Relaxed structures from a DFT study of an adlayer of NH2 on Ni/Si-terminated NiSi(111)

They can include metastable forms and reference structures, such as a clean host or a free molecule. Learned potentials proposed many of the starting structures, and made any amorphous part.

A slab (H12N6Ni42Si48), relaxed in rev-vdW-DF2 with the first 51 atoms held:
108
Lattice="12.2077 0 0 -3.6401 9.4845 0 0 0 25" pbc="T T F"
Si 10.925 0.632 6
Si 5.643 3.794 6
Si 0.36 6.955 6
Ni 10.224 2.833 6.214
Ni 4.942 5.995 6.214
Ni -0.341 9.156 6.214
Si 5.426 0.475 6.349
Si 0.144 3.637 6.349
Si 7.069 6.798 6.349
Si 1.746 1.488 6.425
Si 8.671 4.65 6.425
Si 3.389 7.811 6.425
Ni 3.874 2.291 6.56
Ni -1.409 5.453 6.56
Ni 5.516 8.614 6.56
Si 8.455 1.331 6.774
Si 3.172 4.492 6.774
Si -2.11 7.654 6.774
Ni 6.365 2.25 7.511
Ni 1.083 5.412 7.511
Ni 8.008 8.573 7.511
Ni -0.119 1.743 7.78
Ni 6.806 4.905 7.78
Ni 1.523 8.066 7.78
Si 9.998 2.662 8.517
Si 4.716 5.824 8.517
Si -0.567 8.985 8.517
Ni 2.372 1.702 8.731
Ni 9.297 4.863 8.731
Ni 4.015 8.025 8.731
Si 6.102 0.357 8.942
Si 4.499 2.505 8.866
Si 0.82 3.518 8.942
Si -0.783 5.667 8.866
Si 7.745 6.68 8.942
Si 6.142 8.828 8.866
Ni 8.229 1.16 9.077
Ni 2.947 4.321 9.077
Ni -2.336 7.483 9.077
Si 0.603 0.2 9.291
Si 7.528 3.361 9.291
Si 2.246 6.522 9.291
Ni 10.721 1.119 10.028
Ni 5.438 4.28 10.028
Ni 0.156 7.441 10.028
Ni 4.236 0.612 10.296
Ni -1.046 3.773 10.296
Ni 5.879 6.934 10.296
Si 2.147 1.531 11.033
Si 9.072 4.692 11.033
Si 3.789 7.854 11.033
Ni 1.449 3.75 11.177
Ni 6.702 0.555 11.261
Ni 8.363 6.907 11.285
Si 8.844 1.356 11.419
Si 3.575 4.523 11.417
Si -0.12 5.546 11.45
Si -1.694 7.699 11.433
Si 6.806 8.72 11.416
Si 5.147 2.378 11.461
Ni 0.391 0.048 11.649
Ni 7.306 3.154 11.578
Ni 2.029 6.322 11.578
Si -0.271 2.25 11.749
Si 6.625 5.389 11.747
Si 1.303 8.548 11.774
Ni 9.776 3.133 12.607
Ni 4.474 6.301 12.613
Ni -0.807 9.482 12.641
Ni -2.004 5.778 12.829
Ni 3.26 2.651 12.862
Ni 4.926 8.955 12.86
Si 1.234 3.547 13.517
Ni 7.362 8.758 13.62
Si 6.494 0.236 13.651
Ni 5.747 2.513 13.675
Ni 0.442 5.732 13.665
Si 8.144 6.525 13.663
Ni -0.436 1.891 13.932
Si 7.858 3.336 13.908
Ni 6.405 5.026 13.934
Si 2.56 6.561 13.913
Si 9.634 1.156 13.951
Si 4.285 4.324 14.002
Ni 1.085 8.227 13.963
Si -2.715 9.25 14.042
Si -1.062 7.511 14.059
Si 4.148 1.011 14.293
Si -1.111 4.144 14.25
Si 5.777 7.28 14.277
N 8.621 2.171 15.233
N 3.277 5.366 15.246
N 0.762 1.028 15.352
H 1.647 1.458 15.669
H 7.917 1.703 15.817
H 9.287 2.753 15.803
H 2.557 4.906 15.816
H 3.949 5.924 15.832
N 3.704 1.15 16.01
N -1.583 4.145 15.979
N 5.284 7.305 15.999
H 0.237 0.684 16.16
H -1.903 5.063 16.307
H 4.893 8.198 16.312
H 3.659 0.259 16.511
H 4.294 1.798 16.536
H -0.833 3.828 16.599
H 6.029 7.026 16.64

A slab (H12N6Ni42Si48), relaxed in rev-vdW-DF2 with the first 51 atoms held:
108
Lattice="12.2077 0 0 -3.6401 9.4845 0 0 0 25" pbc="T T F"
Si 10.925 0.632 6
Si 5.643 3.794 6
Si 0.36 6.955 6
Ni 10.224 2.833 6.214
Ni 4.942 5.995 6.214
Ni -0.341 9.156 6.214
Si 5.426 0.475 6.349
Si 0.144 3.637 6.349
Si 7.069 6.798 6.349
Si 1.746 1.488 6.425
Si 8.671 4.65 6.425
Si 3.389 7.811 6.425
Ni 3.874 2.291 6.56
Ni -1.409 5.453 6.56
Ni 5.516 8.614 6.56
Si 8.455 1.331 6.774
Si 3.172 4.492 6.774
Si -2.11 7.654 6.774
Ni 6.365 2.25 7.511
Ni 1.083 5.412 7.511
Ni 8.008 8.573 7.511
Ni -0.119 1.743 7.78
Ni 6.806 4.905 7.78
Ni 1.523 8.066 7.78
Si 9.998 2.662 8.517
Si 4.716 5.824 8.517
Si -0.567 8.985 8.517
Ni 2.372 1.702 8.731
Ni 9.297 4.863 8.731
Ni 4.015 8.025 8.731
Si 6.102 0.357 8.942
Si 4.499 2.505 8.866
Si 0.82 3.518 8.942
Si -0.783 5.667 8.866
Si 7.745 6.68 8.942
Si 6.142 8.828 8.866
Ni 8.229 1.16 9.077
Ni 2.947 4.321 9.077
Ni -2.336 7.483 9.077
Si 0.603 0.2 9.291
Si 7.528 3.361 9.291
Si 2.246 6.522 9.291
Ni 10.721 1.119 10.028
Ni 5.438 4.28 10.028
Ni 0.156 7.441 10.028
Ni 4.236 0.612 10.296
Ni -1.046 3.773 10.296
Ni 5.879 6.934 10.296
Si 2.147 1.531 11.033
Si 9.072 4.692 11.033
Si 3.789 7.854 11.033
Ni 1.433 3.737 11.19
Ni 8.383 6.924 11.212
Ni 6.71 0.571 11.295
Si 8.859 1.377 11.419
Si 5.155 2.394 11.423
Si 3.563 4.521 11.417
Si -1.688 7.701 11.426
Si 6.816 8.723 11.408
Si -0.129 5.544 11.452
Ni 0.393 0.052 11.636
Ni 2.023 6.321 11.575
Ni 7.315 3.207 11.651
Si 6.644 5.404 11.75
Si -0.319 2.241 11.781
Si 1.298 8.544 11.773
Ni 9.774 3.142 12.644
Ni 4.489 6.294 12.608
Ni -0.805 9.48 12.633
Ni -2.016 5.787 12.824
Ni 4.931 8.93 12.817
Ni 3.259 2.643 12.857
Si 1.231 3.556 13.524
Ni 5.718 2.44 13.628
Si 8.178 6.664 13.554
Ni 7.348 8.828 13.616
Si 6.509 0.208 13.662
Ni 0.443 5.736 13.668
Ni 6.491 5.03 13.939
Si 2.572 6.52 13.912
Si 9.534 1.171 14.022
Ni -0.501 1.919 13.982
Si 7.857 2.908 14.045
Si 4.34 4.317 13.965
Ni 1.1 8.207 13.97
Si -2.708 9.272 14.018
Si -1.068 7.515 14.068
Si 4.124 0.985 14.293
Si -1.126 4.182 14.281
Si 5.802 7.279 14.251
N 3.324 5.34 15.234
N 0.762 1.055 15.319
N 7.701 4.153 15.364
H 1.642 1.492 15.641
H 8.588 4.578 15.686
H 2.624 4.862 15.814
H 3.989 5.914 15.813
N 3.687 1.113 16.011
N -1.55 4.342 15.995
N 5.332 7.304 15.979
H 0.236 0.711 16.127
H 7.169 3.81 16.168
H 4.99 8.219 16.291
H 3.591 0.213 16.49
H 10.716 3.485 16.549
H -1.075 5.104 16.482
H 4.316 1.71 16.553
H 6.087 7.013 16.605

A slab (H12N6Ni42Si48), relaxed in rev-vdW-DF2 with the first 51 atoms held:
108
Lattice="12.2077 0 0 -3.6401 9.4845 0 0 0 25" pbc="T T F"
Si 10.925 0.632 6
Si 5.643 3.794 6
Si 0.36 6.955 6
Ni 10.224 2.833 6.214
Ni 4.942 5.995 6.214
Ni -0.341 9.156 6.214
Si 5.426 0.475 6.349
Si 0.144 3.637 6.349
Si 7.069 6.798 6.349
Si 1.746 1.488 6.425
Si 8.671 4.65 6.425
Si 3.389 7.811 6.425
Ni 3.874 2.291 6.56
Ni -1.409 5.453 6.56
Ni 5.516 8.614 6.56
Si 8.455 1.331 6.774
Si 3.172 4.492 6.774
Si -2.11 7.654 6.774
Ni 6.365 2.25 7.511
Ni 1.083 5.412 7.511
Ni 8.008 8.573 7.511
Ni -0.119 1.743 7.78
Ni 6.806 4.905 7.78
Ni 1.523 8.066 7.78
Si 9.998 2.662 8.517
Si 4.716 5.824 8.517
Si -0.567 8.985 8.517
Ni 2.372 1.702 8.731
Ni 9.297 4.863 8.731
Ni 4.015 8.025 8.731
Si 6.102 0.357 8.942
Si 4.499 2.505 8.866
Si 0.82 3.518 8.942
Si -0.783 5.667 8.866
Si 7.745 6.68 8.942
Si 6.142 8.828 8.866
Ni 8.229 1.16 9.077
Ni 2.947 4.321 9.077
Ni -2.336 7.483 9.077
Si 0.603 0.2 9.291
Si 7.528 3.361 9.291
Si 2.246 6.522 9.291
Ni 10.721 1.119 10.028
Ni 5.438 4.28 10.028
Ni 0.156 7.441 10.028
Ni 4.236 0.612 10.296
Ni -1.046 3.773 10.296
Ni 5.879 6.934 10.296
Si 2.147 1.531 11.033
Si 9.072 4.692 11.033
Si 3.789 7.854 11.033
Ni 1.449 3.75 11.178
Ni 6.702 0.555 11.261
Ni 8.362 6.907 11.285
Si 8.844 1.356 11.419
Si 3.575 4.523 11.418
Si -0.12 5.547 11.449
Si -1.694 7.699 11.433
Si 6.806 8.72 11.416
Si 5.147 2.377 11.462
Ni 0.391 0.048 11.648
Ni 7.306 3.154 11.578
Ni 2.029 6.322 11.578
Si -0.27 2.25 11.748
Si 6.625 5.388 11.748
Si 1.303 8.548 11.774
Ni 9.777 3.133 12.607
Ni 4.475 6.302 12.612
Ni -0.807 9.481 12.641
Ni -2.004 5.778 12.83
Ni 3.26 2.651 12.863
Ni 4.926 8.955 12.859
Si 1.233 3.545 13.518
Si 6.494 0.237 13.65
Ni 7.362 8.757 13.62
Ni 5.747 2.514 13.676
Ni 0.443 5.731 13.664
Si 8.144 6.524 13.664
Ni -0.436 1.888 13.931
Si 7.859 3.338 13.907
Ni 6.404 5.027 13.936
Si 2.561 6.563 13.911
Si 9.634 1.156 13.951
Si 4.284 4.325 14.003
Ni 1.085 8.227 13.964
Si -2.715 9.247 14.044
Si -1.062 7.511 14.059
Si 4.147 1.01 14.293
Si -1.111 4.145 14.251
Si 5.775 7.28 14.278
N 8.62 2.17 15.231
N 3.274 5.367 15.245
N 0.761 1.024 15.352
H 1.647 1.451 15.672
H 7.912 1.703 15.811
H 9.284 2.751 15.805
H 2.551 4.907 15.811
H 3.943 5.925 15.833
N 3.704 1.143 16.01
N -1.581 4.142 15.98
N 5.278 7.307 15.999
H 0.231 0.682 16.158
H -1.896 5.06 16.311
H 4.886 8.201 16.309
H 3.663 0.25 16.508
H 4.288 1.795 16.538
H -0.831 3.821 16.596
H 6.023 7.032 16.642

A slab (H16N8Ni42Si48), relaxed in rev-vdW-DF2 with the first 51 atoms held:
114
Lattice="12.2077 0 0 -3.6401 9.4845 0 0 0 25" pbc="T T F"
Si 10.925 0.632 6
Si 5.643 3.794 6
Si 0.36 6.955 6
Ni 10.224 2.833 6.214
Ni 4.942 5.995 6.214
Ni -0.341 9.156 6.214
Si 5.426 0.475 6.349
Si 0.144 3.637 6.349
Si 7.069 6.798 6.349
Si 1.746 1.488 6.425
Si 8.671 4.65 6.425
Si 3.389 7.811 6.425
Ni 3.874 2.291 6.56
Ni -1.409 5.453 6.56
Ni 5.516 8.614 6.56
Si 8.455 1.331 6.774
Si 3.172 4.492 6.774
Si -2.11 7.654 6.774
Ni 6.365 2.25 7.511
Ni 1.083 5.412 7.511
Ni 8.008 8.573 7.511
Ni -0.119 1.743 7.78
Ni 6.806 4.905 7.78
Ni 1.523 8.066 7.78
Si 9.998 2.662 8.517
Si 4.716 5.824 8.517
Si -0.567 8.985 8.517
Ni 2.372 1.702 8.731
Ni 9.297 4.863 8.731
Ni 4.015 8.025 8.731
Si 6.102 0.357 8.942
Si 4.499 2.505 8.866
Si 0.82 3.518 8.942
Si -0.783 5.667 8.866
Si 7.745 6.68 8.942
Si 6.142 8.828 8.866
Ni 8.229 1.16 9.077
Ni 2.947 4.321 9.077
Ni -2.336 7.483 9.077
Si 0.603 0.2 9.291
Si 7.528 3.361 9.291
Si 2.246 6.522 9.291
Ni 10.721 1.119 10.028
Ni 5.438 4.28 10.028
Ni 0.156 7.441 10.028
Ni 4.236 0.612 10.296
Ni -1.046 3.773 10.296
Ni 5.879 6.934 10.296
Si 2.147 1.531 11.033
Si 9.072 4.692 11.033
Si 3.789 7.854 11.033
Ni 6.74 0.61 11.184
Ni 8.38 6.907 11.163
Ni 1.435 3.745 11.254
Si 8.861 1.387 11.419
Si 5.179 2.4 11.405
Si 3.569 4.557 11.414
Si -0.113 5.553 11.438
Si -1.708 7.677 11.417
Si 6.806 8.705 11.442
Ni 0.392 0.002 11.575
Ni 7.329 3.206 11.628
Ni 2.041 6.366 11.634
Si -0.305 2.233 11.745
Si 1.368 8.573 11.746
Si 6.631 5.417 11.758
Ni -0.795 9.457 12.618
Ni 9.715 3.13 12.727
Ni 3.318 2.609 12.827
Ni 4.412 6.293 12.751
Ni -1.987 5.768 12.89
Ni 4.927 8.932 12.852
Si 6.524 0.308 13.485
Si 8.175 6.678 13.481
Ni 5.793 2.478 13.626
Si 1.24 3.359 13.616
Ni 0.49 5.606 13.651
Ni 7.426 8.842 13.655
Si 0.961 0.17 13.929
Ni -0.483 1.856 13.929
Ni 6.441 5.12 13.941
Ni 1.159 8.25 13.932
Si 9.638 1.088 13.971
Si 4.387 4.242 13.954
Si -0.941 7.462 13.959
Si 7.866 3.168 14.141
Si 2.564 6.259 14.158
Si 4.156 0.996 14.262
Si -1.098 4.104 14.308
Si 5.809 7.34 14.294
N -1.945 8.463 15.257
N 8.645 1.842 15.367
N 7.606 4.443 15.442
N 3.378 4.93 15.383
N 2.326 7.548 15.438
H 8.44 4.967 15.728
H 3.185 8.024 15.742
H -2.668 7.999 15.819
H -1.282 9.026 15.841
H 7.963 1.257 15.862
H 2.698 4.324 15.857
N 3.685 0.998 15.999
H 9.252 2.373 16.016
N -1.476 4.112 16.068
H 3.957 5.45 16.06
N 5.469 7.447 16.057
H 3.294 1.886 16.325
H 7.133 4.07 16.27
H 1.812 7.209 16.255
H -1.392 5.046 16.485
H 5.775 8.342 16.451
H 4.46 0.744 16.618
H -0.832 3.499 16.578
H 5.964 6.716 16.577

A slab (H16N8Ni42Si48), relaxed in rev-vdW-DF2 with the first 51 atoms held:
114
Lattice="12.2077 0 0 -3.6401 9.4845 0 0 0 25" pbc="T T F"
Si 10.925 0.632 6
Si 5.643 3.794 6
Si 0.36 6.955 6
Ni 10.224 2.833 6.214
Ni 4.942 5.995 6.214
Ni -0.341 9.156 6.214
Si 5.426 0.475 6.349
Si 0.144 3.637 6.349
Si 7.069 6.798 6.349
Si 1.746 1.488 6.425
Si 8.671 4.65 6.425
Si 3.389 7.811 6.425
Ni 3.874 2.291 6.56
Ni -1.409 5.453 6.56
Ni 5.516 8.614 6.56
Si 8.455 1.331 6.774
Si 3.172 4.492 6.774
Si -2.11 7.654 6.774
Ni 6.365 2.25 7.511
Ni 1.083 5.412 7.511
Ni 8.008 8.573 7.511
Ni -0.119 1.743 7.78
Ni 6.806 4.905 7.78
Ni 1.523 8.066 7.78
Si 9.998 2.662 8.517
Si 4.716 5.824 8.517
Si -0.567 8.985 8.517
Ni 2.372 1.702 8.731
Ni 9.297 4.863 8.731
Ni 4.015 8.025 8.731
Si 6.102 0.357 8.942
Si 4.499 2.505 8.866
Si 0.82 3.518 8.942
Si -0.783 5.667 8.866
Si 7.745 6.68 8.942
Si 6.142 8.828 8.866
Ni 8.229 1.16 9.077
Ni 2.947 4.321 9.077
Ni -2.336 7.483 9.077
Si 0.603 0.2 9.291
Si 7.528 3.361 9.291
Si 2.246 6.522 9.291
Ni 10.721 1.119 10.028
Ni 5.438 4.28 10.028
Ni 0.156 7.441 10.028
Ni 4.236 0.612 10.296
Ni -1.046 3.773 10.296
Ni 5.879 6.934 10.296
Si 2.147 1.531 11.033
Si 9.072 4.692 11.033
Si 3.789 7.854 11.033
Ni 6.728 0.596 11.195
Ni 1.454 3.765 11.173
Ni 8.389 6.927 11.203
Si 8.85 1.386 11.419
Si 5.174 2.395 11.407
Si 3.573 4.558 11.408
Si -0.102 5.555 11.435
Si -1.686 7.698 11.427
Si 6.811 8.721 11.397
Ni 0.404 0.052 11.636
Ni 7.325 3.202 11.617
Ni 2.043 6.368 11.622
Si -0.285 2.251 11.747
Si 6.623 5.407 11.755
Si 1.32 8.561 11.777
Ni -0.789 9.474 12.649
Ni 9.715 3.123 12.725
Ni 4.409 6.282 12.745
Ni 3.309 2.612 12.82
Ni 4.93 8.919 12.848
Ni -1.977 5.737 12.851
Si 6.525 0.304 13.492
Si 1.263 3.481 13.481
Si 8.197 6.616 13.512
Ni 5.806 2.473 13.628
Ni 7.406 8.759 13.591
Ni 0.467 5.659 13.656
Si 9.71 1.078 13.928
Ni -0.372 1.835 13.919
Ni 6.458 5.08 13.941
Si 4.391 4.23 13.96
Si -1.037 7.482 14.031
Ni 1.11 8.261 13.98
Si -2.676 9.241 14.053
Si 7.888 3.115 14.158
Si 2.563 6.236 14.152
Si 4.164 1.025 14.285
Si -1.081 4.08 14.276
Si 5.802 7.299 14.287
N 0.788 0.987 15.399
N 8.718 1.79 15.357
N 3.374 4.917 15.382
N 2.339 7.546 15.407
N 7.624 4.386 15.459
H 1.661 1.436 15.719
H 3.192 8.036 15.703
H 8.451 4.915 15.757
H 8.062 1.183 15.861
H 2.728 4.274 15.856
N 3.756 1.195 16.017
H 9.317 2.339 16
N -1.418 4.09 16.043
H 3.949 5.442 16.058
N 5.47 7.384 16.052
H 0.27 0.618 16.2
H 1.824 7.226 16.232
H 7.141 4.01 16.281
H -1.368 5.036 16.439
H 3.626 0.303 16.503
H 4.426 1.762 16.54
H -0.735 3.518 16.549
H 5.715 8.297 16.45
H 6.021 6.687 16.562

A slab (H16N8Ni42Si48), relaxed in rev-vdW-DF2 with the first 51 atoms held:
114
Lattice="12.2077 0 0 -3.6401 9.4845 0 0 0 25" pbc="T T F"
Si 10.925 0.632 6
Si 5.643 3.794 6
Si 0.36 6.955 6
Ni 10.224 2.833 6.214
Ni 4.942 5.995 6.214
Ni -0.341 9.156 6.214
Si 5.426 0.475 6.349
Si 0.144 3.637 6.349
Si 7.069 6.798 6.349
Si 1.746 1.488 6.425
Si 8.671 4.65 6.425
Si 3.389 7.811 6.425
Ni 3.874 2.291 6.56
Ni -1.409 5.453 6.56
Ni 5.516 8.614 6.56
Si 8.455 1.331 6.774
Si 3.172 4.492 6.774
Si -2.11 7.654 6.774
Ni 6.365 2.25 7.511
Ni 1.083 5.412 7.511
Ni 8.008 8.573 7.511
Ni -0.119 1.743 7.78
Ni 6.806 4.905 7.78
Ni 1.523 8.066 7.78
Si 9.998 2.662 8.517
Si 4.716 5.824 8.517
Si -0.567 8.985 8.517
Ni 2.372 1.702 8.731
Ni 9.297 4.863 8.731
Ni 4.015 8.025 8.731
Si 6.102 0.357 8.942
Si 4.499 2.505 8.866
Si 0.82 3.518 8.942
Si -0.783 5.667 8.866
Si 7.745 6.68 8.942
Si 6.142 8.828 8.866
Ni 8.229 1.16 9.077
Ni 2.947 4.321 9.077
Ni -2.336 7.483 9.077
Si 0.603 0.2 9.291
Si 7.528 3.361 9.291
Si 2.246 6.522 9.291
Ni 10.721 1.119 10.028
Ni 5.438 4.28 10.028
Ni 0.156 7.441 10.028
Ni 4.236 0.612 10.296
Ni -1.046 3.773 10.296
Ni 5.879 6.934 10.296
Si 2.147 1.531 11.033
Si 9.072 4.692 11.033
Si 3.789 7.854 11.033
Ni 6.722 0.578 11.176
Ni 1.451 3.77 11.185
Ni 8.366 6.905 11.284
Si 8.844 1.351 11.419
Si 5.153 2.385 11.444
Si 3.573 4.556 11.418
Si -0.116 5.565 11.427
Si -1.702 7.709 11.407
Si 6.792 8.715 11.428
Ni 0.383 0.05 11.628
Ni 7.308 3.165 11.58
Ni 2.041 6.373 11.63
Si -0.273 2.253 11.739
Si 6.611 5.394 11.75
Si 1.312 8.57 11.763
Ni 9.776 3.125 12.607
Ni 4.415 6.289 12.735
Ni -0.834 9.451 12.694
Ni 3.275 2.635 12.836
Ni -1.969 5.809 12.856
Ni 4.899 8.937 12.889
Si 6.498 0.355 13.498
Si 1.233 3.514 13.498
Ni 0.46 5.695 13.635
Ni 7.348 8.764 13.626
Ni 5.772 2.526 13.667
Si 8.184 6.56 13.655
Ni -0.444 1.883 13.919
Si 7.885 3.329 13.92
Ni 6.455 5.031 13.939
Ni 1.108 8.256 13.92
Si 9.622 1.148 13.951
Si 4.358 4.256 13.991
Si -2.736 9.294 13.975
Si -1.114 4.138 14.243
Si 2.548 6.296 14.157
Si 4.151 1.021 14.282
Si 5.792 7.265 14.309
Si -1.059 7.452 14.28
N 8.625 2.15 15.245
N 0.736 1.025 15.344
N 3.361 5.003 15.381
N 2.313 7.612 15.402
H 1.612 1.468 15.664
H 3.131 8.173 15.659
H 7.91 1.683 15.815
H 9.294 2.723 15.821
H 2.723 4.384 15.893
N 3.712 1.093 15.995
N 10.632 4.1 15.979
H 3.967 5.552 16.019
H 0.215 0.662 16.144
N 5.43 7.266 16.069
N -1.223 7.508 16.07
H -1.895 5.011 16.324
H 1.822 7.317 16.25
H 3.429 0.185 16.387
H -2.161 7.532 16.477
H 5.433 8.203 16.485
H 4.386 1.556 16.607
H -0.823 3.767 16.585
H 6.116 6.705 16.583
H -0.64 6.849 16.59

A slab (H16N8Ni42Si48), relaxed in rev-vdW-DF2 with the first 51 atoms held:
114
Lattice="12.2077 0 0 -3.6401 9.4845 0 0 0 25" pbc="T T F"
Si 10.925 0.632 6
Si 5.643 3.794 6
Si 0.36 6.955 6
Ni 10.224 2.833 6.214
Ni 4.942 5.995 6.214
Ni -0.341 9.156 6.214
Si 5.426 0.475 6.349
Si 0.144 3.637 6.349
Si 7.069 6.798 6.349
Si 1.746 1.488 6.425
Si 8.671 4.65 6.425
Si 3.389 7.811 6.425
Ni 3.874 2.291 6.56
Ni -1.409 5.453 6.56
Ni 5.516 8.614 6.56
Si 8.455 1.331 6.774
Si 3.172 4.492 6.774
Si -2.11 7.654 6.774
Ni 6.365 2.25 7.511
Ni 1.083 5.412 7.511
Ni 8.008 8.573 7.511
Ni -0.119 1.743 7.78
Ni 6.806 4.905 7.78
Ni 1.523 8.066 7.78
Si 9.998 2.662 8.517
Si 4.716 5.824 8.517
Si -0.567 8.985 8.517
Ni 2.372 1.702 8.731
Ni 9.297 4.863 8.731
Ni 4.015 8.025 8.731
Si 6.102 0.357 8.942
Si 4.499 2.505 8.866
Si 0.82 3.518 8.942
Si -0.783 5.667 8.866
Si 7.745 6.68 8.942
Si 6.142 8.828 8.866
Ni 8.229 1.16 9.077
Ni 2.947 4.321 9.077
Ni -2.336 7.483 9.077
Si 0.603 0.2 9.291
Si 7.528 3.361 9.291
Si 2.246 6.522 9.291
Ni 10.721 1.119 10.028
Ni 5.438 4.28 10.028
Ni 0.156 7.441 10.028
Ni 4.236 0.612 10.296
Ni -1.046 3.773 10.296
Ni 5.879 6.934 10.296
Si 2.147 1.531 11.033
Si 9.072 4.692 11.033
Si 3.789 7.854 11.033
Ni 1.449 3.752 11.168
Ni 8.389 6.926 11.221
Ni 6.703 0.574 11.27
Si 8.836 1.389 11.415
Si 5.167 2.391 11.434
Si 3.572 4.528 11.411
Si -1.688 7.696 11.42
Si 6.804 8.726 11.387
Si -0.133 5.546 11.456
Ni 0.392 0.054 11.631
Ni 7.317 3.206 11.635
Ni 2.028 6.328 11.572
Si -0.285 2.259 11.744
Si 6.633 5.405 11.751
Si 1.304 8.55 11.775
Ni 4.469 6.298 12.623
Ni 9.71 3.122 12.717
Ni -0.815 9.461 12.657
Ni 3.292 2.632 12.85
Ni 4.931 8.941 12.823
Ni -2 5.782 12.874
Si 1.257 3.536 13.502
Si 8.191 6.65 13.539
Si 6.491 0.177 13.639
Ni 0.45 5.705 13.645
Ni 7.374 8.775 13.585
Ni 5.768 2.448 13.651
Si 9.695 1.094 13.929
Ni -0.393 1.867 13.908
Ni 6.429 5.101 13.939
Si 2.549 6.497 13.94
Ni 1.078 8.174 13.947
Si 4.327 4.303 13.964
Si -2.699 9.262 13.979
Si 7.856 3.1 14.151
Si 4.156 0.965 14.282
Si -1.095 4.114 14.27
Si 5.763 7.318 14.262
Si -1.09 7.401 14.328
N 0.761 0.995 15.348
N 3.321 5.299 15.254
N 8.723 1.814 15.356
N 7.606 4.393 15.429
H 1.637 1.43 15.683
H 8.44 4.908 15.733
H 2.62 4.812 15.825
H 3.982 5.867 15.838
H 8.083 1.215 15.89
N 3.711 1.112 16.001
H 9.331 2.39 15.97
N -1.46 4.125 16.017
N 5.298 7.332 15.997
H 0.219 0.639 16.139
N -1.319 7.248 16.108
H 7.098 4.047 16.248
H 4.866 8.206 16.313
H -1.473 5.1 16.364
H 3.578 0.219 16.484
H 4.347 1.698 16.544
H -0.759 3.608 16.556
H 6.073 7.109 16.625
H -2.076 7.76 16.564
H -0.466 7.294 16.668

A slab (H20N10Ni42Si48), relaxed in rev-vdW-DF2 with the first 51 atoms held:
120
Lattice="12.2077 0 0 -3.6401 9.4845 0 0 0 25" pbc="T T F"
Si 10.925 0.632 6
Si 5.643 3.794 6
Si 0.36 6.955 6
Ni 10.224 2.833 6.214
Ni 4.942 5.995 6.214
Ni -0.341 9.156 6.214
Si 5.426 0.475 6.349
Si 0.144 3.637 6.349
Si 7.069 6.798 6.349
Si 1.746 1.488 6.425
Si 8.671 4.65 6.425
Si 3.389 7.811 6.425
Ni 3.874 2.291 6.56
Ni -1.409 5.453 6.56
Ni 5.516 8.614 6.56
Si 8.455 1.331 6.774
Si 3.172 4.492 6.774
Si -2.11 7.654 6.774
Ni 6.365 2.25 7.511
Ni 1.083 5.412 7.511
Ni 8.008 8.573 7.511
Ni -0.119 1.743 7.78
Ni 6.806 4.905 7.78
Ni 1.523 8.066 7.78
Si 9.998 2.662 8.517
Si 4.716 5.824 8.517
Si -0.567 8.985 8.517
Ni 2.372 1.702 8.731
Ni 9.297 4.863 8.731
Ni 4.015 8.025 8.731
Si 6.102 0.357 8.942
Si 4.499 2.505 8.866
Si 0.82 3.518 8.942
Si -0.783 5.667 8.866
Si 7.745 6.68 8.942
Si 6.142 8.828 8.866
Ni 8.229 1.16 9.077
Ni 2.947 4.321 9.077
Ni -2.336 7.483 9.077
Si 0.603 0.2 9.291
Si 7.528 3.361 9.291
Si 2.246 6.522 9.291
Ni 10.721 1.119 10.028
Ni 5.438 4.28 10.028
Ni 0.156 7.441 10.028
Ni 4.236 0.612 10.296
Ni -1.046 3.773 10.296
Ni 5.879 6.934 10.296
Si 2.147 1.531 11.033
Si 9.072 4.692 11.033
Si 3.789 7.854 11.033
Ni 6.708 0.59 11.229
Ni 1.468 3.766 11.22
Ni 8.352 6.922 11.204
Si 8.837 1.362 11.429
Si 5.198 2.396 11.424
Si 3.603 4.511 11.406
Si -0.129 5.563 11.35
Si -1.733 7.706 11.408
Si 6.788 8.72 11.418
Ni 0.385 0.045 11.61
Ni 7.341 3.202 11.625
Ni 2.049 6.357 11.611
Si -0.284 2.245 11.727
Si 6.584 5.392 11.767
Si 1.359 8.56 11.76
Ni 9.748 3.119 12.657
Ni 4.45 6.269 12.678
Ni -0.855 9.417 12.703
Ni 3.366 2.539 12.847
Ni -2.001 5.726 12.834
Ni 4.904 8.948 12.871
Si 1.371 3.453 13.54
Ni 0.465 5.55 13.501
Si 8.152 6.575 13.498
Ni 5.826 2.395 13.615
Ni 7.441 8.75 13.616
Si 9.735 1.086 13.912
Ni -0.372 1.887 13.9
Ni 6.385 5.025 13.924
Si -0.844 7.371 13.871
Ni 1.317 8.046 13.908
Si 2.589 5.952 13.962
Si 6.672 0.239 14.09
Si 7.893 3.091 14.127
Si 4.243 0.836 14.248
Si -1.074 4.092 14.232
Si -2.681 9.364 14.159
Si 4.274 4.12 14.282
Si 5.8 7.284 14.26
N 8.876 1.941 15.296
N -1.803 8.048 15.334
N 7.569 4.368 15.416
N 2.206 6.96 15.442
N 0.676 1.134 15.475
H 8.368 4.942 15.707
H 1.522 1.596 15.83
H 9.502 2.56 15.846
N 7.049 0.153 15.88
H 8.203 1.33 15.859
H -2.439 7.433 15.853
N 3.762 0.883 15.977
N -1.382 4.121 16.008
N 5.428 7.347 16.014
H 2.958 7.424 15.959
H -1.216 8.632 15.958
N 4 3.948 16.065
H 1.543 6.514 16.079
H 7.14 3.95 16.248
H 4.016 8.856 16.172
H 0.13 0.76 16.256
H 3.82 1.855 16.33
H -1.412 5.065 16.406
H 5.224 6.423 16.407
H 6.273 0.289 16.529
H -0.661 3.6 16.518
H 3.202 4.438 16.475
H 4.316 0.276 16.586
H 6.174 7.777 16.566
H 4.822 4.099 16.654
